Relaxed structures: MgS0.75Te0.25/Hg0.3125Zn0.6875S0.5Se0.5 on MgS0.75Te0.25(001)

Each layer is strained to the substrate's lattice, and an alloy is one quasirandom cell.

Bulk MgS0.75Te0.25, strained in its (001) plane (16 Mg, 12 S and 4 Te atoms), relaxed in r2SCAN+rVV10:
32
Lattice="8.2703 0 0 0 8.2703 0 0 0 11.6315" pbc="T T T"
Mg 0.175 4.131 0.581
Mg 3.954 4.133 0.593
Mg 0.013 0.028 0.736
Mg 4.089 8.269 0.769
S 2.031 0.033 2.126
S 6.216 0.043 2.124
S 2.051 4.1 2.118
Te 6.213 4.091 2.13
Mg 1.91 6.201 3.377
Mg 2.066 2.066 3.525
Mg 6.373 6.374 3.618
Mg 6.203 1.897 3.787
S 0.095 2.045 5.025
S 4.045 2.039 5.031
S 0.095 6.221 5.026
Te 4.057 6.225 5.043
Mg 0.226 0 6.405
Mg 0.172 4.133 6.396
Mg 3.963 0.172 6.613
Mg 3.962 3.96 6.561
Te 6.275 0.019 8.036
Te 6.243 4.113 8.046
S 2.032 0.024 8.063
S 2.024 4.111 8.054
Mg 2.066 6.219 9.424
Mg 2.032 2.054 9.453
Mg 6.205 2.065 9.827
Mg 6.204 6.203 9.781
S 0.096 2.037 10.963
S 4.021 2.022 10.956
S 0.101 6.246 10.963
S 4.034 6.242 10.955

Bulk Hg0.3125Zn0.6875S0.5Se0.5, strained in its (001) plane (5 Hg, 8 S, 8 Se and 11 Zn atoms), relaxed in r2SCAN+rVV10:
32
Lattice="8.2703 0 0 0 8.2703 0 0 0 10.8462" pbc="T T T"
Zn 4.122 0.079 0.503
Zn 4.186 4.08 0.569
Zn 8.22 4.145 0.625
Hg 0.074 8.261 0.563
S 6.188 4.103 1.822
Se 6.08 0.028 1.918
Se 2.088 4.234 1.941
Se 2.247 8.169 2.046
Hg 6.095 6.118 3.4
Hg 2.107 2.099 3.512
Hg 6.149 2.151 3.478
Zn 2.206 6.175 3.476
Se 0.102 6.312 4.775
S 8.243 1.957 4.917
S 4.04 6.168 4.941
S 4.151 2.087 5.056
Zn 8.194 0.035 6.215
Zn 4.12 4.151 6.208
Zn 4.169 8.246 6.16
Hg 0 4.126 6.273
Se 2.073 0.01 7.492
S 6.037 4.129 7.538
S 6.167 8.266 7.466
S 2.225 4.119 7.555
Zn 6.085 2.058 8.731
Zn 2.119 6.137 8.744
Zn 6.145 6.207 8.68
Zn 2.169 2.126 8.795
Se 8.251 6.06 9.95
Se 8.256 2.204 9.968
S 4.136 2.08 10.108
Se 4.151 6.205 10.112

A superlattice of the two layers (9 Hg, 24 Mg, 30 S, 12 Se, 6 Te and 15 Zn atoms), relaxed in r2SCAN:
96
Lattice="8.2703 0 0 0 8.2703 0 0 0 33.7371" pbc="T T T"
Mg 0.168 4.065 0.701
Mg 8.255 0.069 0.846
Mg 3.959 4.147 0.769
Mg 4.128 8.231 0.882
S 2.032 0.03 2.198
S 2.033 4.083 2.243
S 6.223 0.035 2.25
Te 6.23 4.114 2.262
Mg 1.897 6.204 3.463
Mg 2.068 2.04 3.628
Mg 6.39 6.381 3.737
Mg 6.209 1.906 3.871
S 0.095 2.035 5.109
S 4.053 2.042 5.103
S 0.107 6.224 5.126
Te 4.052 6.218 5.108
Mg 0.21 0.002 6.489
Mg 0.181 4.123 6.46
Mg 3.967 0.168 6.649
Mg 3.974 3.957 6.624
S 2.04 0.022 8.091
Te 6.26 0.014 8.094
S 2.034 4.108 8.1
Te 6.252 4.125 8.107
Mg 2.076 6.229 9.432
Mg 2.047 2.038 9.463
Mg 6.214 6.21 9.848
Mg 6.214 2.065 9.864
S 0.123 2.023 10.963
S 4.016 2.007 10.959
S 0.133 6.254 10.982
S 4.023 6.258 10.97
Mg 0.215 4.118 12.186
Mg 3.924 4.129 12.184
Mg 0.076 0.033 12.372
Mg 4.079 0.004 12.414
Te 6.206 4.076 13.642
S 6.24 0.057 13.698
S 2.068 4.089 13.736
S 2.049 0.037 13.822
Mg 1.934 6.163 15.015
Mg 6.382 6.35 15.103
Mg 2.077 2.098 15.194
Mg 6.205 1.921 15.325
S 0.039 6.062 16.539
S 4.102 2.069 16.64
S 0.043 2.188 16.568
Te 4.134 6.204 16.607
Zn 8.239 4.133 17.909
Hg 0.127 8.248 17.924
Zn 4.103 0.149 17.966
Zn 4.188 3.992 18.011
S 6.233 4.075 19.197
Se 6.126 0.05 19.292
Se 2.064 4.226 19.338
Se 2.23 8.199 19.491
Hg 6.103 6.114 20.746
Hg 2.06 2.137 20.949
Hg 6.184 2.147 20.89
Zn 2.193 6.169 20.87
Se 0.091 6.324 22.173
S 4.049 6.169 22.312
S 8.233 1.971 22.377
S 4.154 2.089 22.437
Zn 8.192 0.031 23.638
Zn 4.116 4.153 23.595
Zn 4.165 8.247 23.552
Hg 8.254 4.165 23.696
Se 2.076 0.008 24.901
S 6.016 4.135 24.945
S 6.154 8.268 24.871
S 2.226 4.123 24.956
Zn 6.067 2.061 26.136
Zn 6.123 6.212 26.086
Zn 2.162 2.13 26.201
Zn 2.112 6.134 26.155
Se 8.232 6.058 27.35
Se 8.238 2.215 27.367
S 4.131 2.081 27.524
Se 4.145 6.208 27.527
Zn 4.129 0.076 28.768
Zn 4.183 4.084 28.833
Hg 0.023 8.266 28.797
Zn 8.184 4.149 28.883
S 6.169 4.114 30.11
Se 6.068 0.03 30.218
Se 2.073 4.241 30.168
Se 2.213 8.161 30.255
Hg 2.109 2.083 31.698
Hg 6.107 6.123 31.722
Zn 2.156 6.187 31.697
Hg 6.14 2.161 31.779
Se 0.13 6.229 33.088
S 0.01 2.037 33.165
S 3.975 6.201 33.178
S 4.106 2.041 33.312
